Relaxed structures from a DFT study of these cases:
- the close-packed steps (A and B in turn) on the (0001) surface of Ti (P63/mmc); unreconstructed, one layer high, from the vicinal (01-14) surface with terraces 5.0 Å wide
- the (01-14) surface of Ti (P63/mmc); unreconstructed, vicinal to (0001)

They can include metastable forms, forms that only their symmetry keeps from distorting, and reference structures, such as a clean host or a free molecule. Many lattices were held, and may come from another functional.

A slab (32 Ti atoms), relaxed in PBEsol:
32
Lattice="2.8997 0 0 0 11.044 0 0 0 28" pbc="T T F"
Ti 0 7.409 6.188
Ti 1.45 2.472 6.494
Ti 1.45 9.627 6.998
Ti 0 4.811 7.407
Ti 0 0.908 8.152
Ti 1.45 7.105 8.411
Ti 1.45 3.235 9.135
Ti 0 9.466 9.347
Ti 0 5.417 10.215
Ti 1.45 0.66 10.567
Ti 1.45 7.737 11.189
Ti 0 2.953 11.587
Ti 0 9.99 12.241
Ti 1.45 5.236 12.629
Ti 1.45 1.238 13.305
Ti 0 7.534 13.61
Ti 0 3.51 14.39
Ti 1.45 9.807 14.695
Ti 1.45 5.808 15.371
Ti 0 1.054 15.759
Ti 0 8.091 16.413
Ti 1.45 3.307 16.811
Ti 1.45 10.384 17.433
Ti 0 5.627 17.785
Ti 0 1.578 18.653
Ti 1.45 7.809 18.865
Ti 1.45 3.939 19.589
Ti 0 10.136 19.848
Ti 0 6.233 20.593
Ti 1.45 1.417 21.002
Ti 1.45 8.572 21.506
Ti 0 3.635 21.812

A slab (3 Ti atoms), relaxed in PBEsol:
3
Lattice="2.8997 0 0 1.4499 2.5112 0 0 0 16.6" pbc="T T F"
Ti 2.9 1.674 6.102
Ti 1.45 0.837 8.3
Ti 2.9 1.674 10.498

A slab (4 Ti atoms), relaxed in PBEsol:
4
Lattice="2.8997 0 0 1.4499 2.5112 0 0 0 18.9" pbc="T T F"
Ti 2.9 1.674 6.118
Ti 1.45 0.837 8.245
Ti 2.9 1.674 10.655
Ti 1.45 0.837 12.782

A slab (5 Ti atoms), relaxed in PBEsol:
5
Lattice="2.8997 0 0 1.4499 2.5112 0 0 0 21.2" pbc="T T F"
Ti 2.9 1.674 6.119
Ti 1.45 0.837 8.253
Ti 2.9 1.674 10.6
Ti 1.45 0.837 12.947
Ti 2.9 1.674 15.081

A slab (6 Ti atoms), relaxed in PBEsol:
6
Lattice="2.8997 0 0 1.4499 2.5112 0 0 0 23.5" pbc="T T F"
Ti 2.9 1.674 6.124
Ti 1.45 0.837 8.26
Ti 2.9 1.674 10.617
Ti 1.45 0.837 12.883
Ti 2.9 1.674 15.24
Ti 1.45 0.837 17.376

A slab (7 Ti atoms), relaxed in PBEsol:
7
Lattice="2.8997 0 0 1.4499 2.5112 0 0 0 25.8" pbc="T T F"
Ti 2.9 1.674 6.126
Ti 1.45 0.837 8.26
Ti 2.9 1.674 10.62
Ti 1.45 0.837 12.9
Ti 2.9 1.674 15.18
Ti 1.45 0.837 17.54
Ti 2.9 1.674 19.674

A slab (8 Ti atoms), relaxed in PBEsol:
8
Lattice="2.8997 0 0 1.4499 2.5112 0 0 0 28.1" pbc="T T F"
Ti 2.9 1.674 6.13
Ti 1.45 0.837 8.266
Ti 2.9 1.674 10.619
Ti 1.45 0.837 12.905
Ti 2.9 1.674 15.195
Ti 1.45 0.837 17.481
Ti 2.9 1.674 19.834
Ti 1.45 0.837 21.97

A slab (9 Ti atoms), relaxed in PBEsol:
9
Lattice="2.8997 0 0 1.4499 2.5112 0 0 0 30.4" pbc="T T F"
Ti 2.9 1.674 6.129
Ti 1.45 0.837 8.264
Ti 2.9 1.674 10.622
Ti 1.45 0.837 12.902
Ti 2.9 1.674 15.2
Ti 1.45 0.837 17.498
Ti 2.9 1.674 19.778
Ti 1.45 0.837 22.136
Ti 2.9 1.674 24.271

A slab (10 Ti atoms), relaxed in PBEsol:
10
Lattice="2.8997 0 0 1.4499 2.5112 0 0 0 32.7" pbc="T T F"
Ti 2.9 1.674 6.139
Ti 1.45 0.837 8.275
Ti 2.9 1.674 10.629
Ti 1.45 0.837 12.91
Ti 2.9 1.674 15.199
Ti 1.45 0.837 17.501
Ti 2.9 1.674 19.79
Ti 1.45 0.837 22.071
Ti 2.9 1.674 24.425
Ti 1.45 0.837 26.561

A slab (11 Ti atoms), relaxed in PBEsol:
11
Lattice="2.8997 0 0 1.4499 2.5112 0 0 0 35" pbc="T T F"
Ti 2.9 1.674 6.137
Ti 1.45 0.837 8.273
Ti 2.9 1.674 10.629
Ti 1.45 0.837 12.91
Ti 2.9 1.674 15.204
Ti 1.45 0.837 17.5
Ti 2.9 1.674 19.796
Ti 1.45 0.837 22.09
Ti 2.9 1.674 24.371
Ti 1.45 0.837 26.727
Ti 2.9 1.674 28.863

A slab (22 Ti atoms), relaxed in PBEsol:
22
Lattice="2.8997 0 0 0 11.044 0 0 0 22.8" pbc="T T F"
Ti 2.175 2.076 6.185
Ti 0.725 8.18 6.515
Ti 0.725 4.302 7.003
Ti 2.175 10.513 7.423
Ti 2.175 6.62 8.163
Ti 0.725 1.777 8.401
Ti 0.725 8.938 9.173
Ti 2.175 4.133 9.357
Ti 2.175 0.084 10.206
Ti 0.725 6.382 10.597
Ti 0.725 2.408 11.192
Ti 2.175 8.636 11.608
Ti 2.175 4.662 12.203
Ti 0.725 10.96 12.594
Ti 0.725 6.911 13.443
Ti 2.175 2.106 13.627
Ti 2.175 9.267 14.399
Ti 0.725 4.424 14.637
Ti 0.725 0.531 15.377
Ti 2.175 6.742 15.797
Ti 2.175 2.865 16.285
Ti 0.725 8.968 16.615
